Relaxed structures from a DFT study of these cases:
- bulk wurtzite Al0.67Sc0.33N; ordered alloy with zigzag chains of the rarer cation, stress-free
- bulk fcc Au; stress-free
- a shorted capacitor of wurtzite Al0.67Sc0.33N (0001) between Au(111) electrodes; 8 cation planes thick, ordered alloy with zigzag chains of the rarer cation, fcc Au strained to fit the film, abrupt single-domain model

They can include metastable forms, forms that only their symmetry keeps from distorting, and reference structures, such as a clean host or a free molecule. Many lattices were held, and may come from another functional. Learned potentials proposed many of the starting structures, and made any amorphous part.

An electrode's bulk crystal (Au), relaxed in r2SCAN+rVV10 with the lattice free:
{"group": "Fm-3m", "cell": {"a": 4.112}, "sites": [["Au", "4b", 0, 0, 0.5]]}

A periodic stack of film and electrode (16 Al, 20 Au, 24 N and 8 Sc atoms), relaxed in r2SCAN+rVV10 with its third lattice vector free:
68
Lattice="5.6364 0 0 -2.8182 4.9051 0 -1.3491 -0.8796 32.5743" pbc="T T T"
N 2.941 1.748 1.816
N 0.119 3.033 1.815
N 2.672 4.845 1.972
Sc -0.854 4.844 2.216
Al -0.931 1.615 2.399
Al 1.887 3.167 2.394
N -1.003 1.715 4.28
N 1.815 3.065 4.277
N 2.045 -0.063 4.449
Sc -0.034 -0.063 4.745
Al 2.851 1.612 4.842
Al 0.033 3.168 4.841
N 2.925 1.716 6.731
N 0.107 3.063 6.731
N -0.121 -0.064 6.939
Sc 1.967 -0.063 7.212
Al -0.933 1.619 7.306
Al 1.885 3.16 7.307
N -1.011 1.719 9.191
N 1.806 3.059 9.191
N 2.04 -0.064 9.417
Sc -0.058 -0.064 9.67
Al 2.851 1.625 9.774
Al 0.033 3.153 9.775
N 2.933 1.732 11.655
N 0.116 3.047 11.656
N -0.135 -0.063 11.882
Sc 1.976 -0.063 12.092
Al -0.937 1.627 12.25
Al 1.882 3.152 12.253
N -1.014 1.737 14.138
N 1.806 3.046 14.145
N 2.066 -0.062 14.26
Sc -0.02 -0.058 14.524
Al 2.846 1.596 14.708
Al 0.024 3.184 14.705
N 2.906 1.693 16.615
N 0.088 3.087 16.611
N -0.128 -0.054 16.672
Al -0.926 1.589 17.138
Al 1.897 3.2 17.107
Sc 1.913 -0.066 17.215
Au -1.025 2.624 19.605
Au 1.808 2.662 19.644
Au 0.396 0.203 19.764
Au 3.213 0.183 19.779
Au 0.464 1.817 22.259
Au 3.283 1.823 22.283
Au -0.95 4.253 22.259
Au 1.872 4.27 22.284
Au 1.904 0.97 24.698
Au 0.501 3.418 24.728
Au -0.899 0.984 24.796
Au -2.303 3.442 24.813
Au 3.189 0.081 27.108
Au 1.822 2.486 27.146
Au 0.391 0.085 27.332
Au -1.012 2.538 27.361
Au 1.493 3.973 29.458
Au 2.955 1.423 29.736
Au 0.144 1.613 29.799
Au -1.432 3.969 29.876
N 3.246 0.872 31.893
N 0.432 2.16 31.92
N -2.122 3.967 32.302
Sc 1.42 3.971 32.349
Al 1.488 0.739 32.506
Al -1.336 2.288 32.505
